Relaxed crystal structures

LiMgAg3 (P4/mmm), relaxed in r2SCAN:
{"group": "P4/mmm", "cell": {"a": 3.267, "c": 15.854}, "sites": [["Ag", "1a", 0, 0, 0], ["Mg", "2g", 0, 0, 0.2073], ["Li", "2g", 0, 0, 0.4056], ["Ag", "2h", 0.5, 0.5, 0.104], ["Ag", "2h", 0.5, 0.5, 0.3132], ["Ag", "1d", 0.5, 0.5, 0.5]]}

Ag7Al3 (C2/m), relaxed in r2SCAN:
{"group": "C2/m", "cell": {"a": 14.54, "b": 4.104, "c": 5.687, "beta": 103.04}, "sites": [["Ag", "2a", 0, 0, 0], ["Ag", "4i", 0.2025, 0, 0.6116], ["Ag", "4i", 0.3931, 0, 0.1846], ["Ag", "4i", 0.405, 0, 0.6902], ["Al", "2c", 0, 0, 0.5], ["Al", "4i", 0.1986, 0, 0.1098]]}

Ag7Al3 (Pmmn), relaxed in r2SCAN:
{"group": "Pmmn", "origin": 2, "cell": {"a": 14.361, "b": 4.622, "c": 4.979}, "sites": [["Al", "2a", 0.25, 0.25, 0.0759], ["Al", "4f", 0.5511, 0.25, 0.5879], ["Ag", "4f", 0.3533, 0.25, 0.5871], ["Ag", "4f", 0.4525, 0.25, 0.1024], ["Ag", "4f", 0.6512, 0.25, 0.0758], ["Ag", "2b", 0.25, 0.75, 0.4143]]}

Ca4Ag3Zn (Pmm2), relaxed in OFR2:
{"group": "Pmm2", "cell": {"a": 4.052, "b": 4.514, "c": 11.291}, "sites": [["Ca", "1a", 0, 0, 0], ["Ca", "1b", 0, 0.5, 0.2867], ["Ca", "1c", 0.5, 0, 0.5006], ["Ca", "1d", 0.5, 0.5, 0.7867], ["Ag", "1a", 0, 0, 0.7172], ["Ag", "1b", 0, 0.5, 0.5697], ["Ag", "1c", 0.5, 0, 0.2087], ["Zn", "1d", 0.5, 0.5, 0.0763]]}
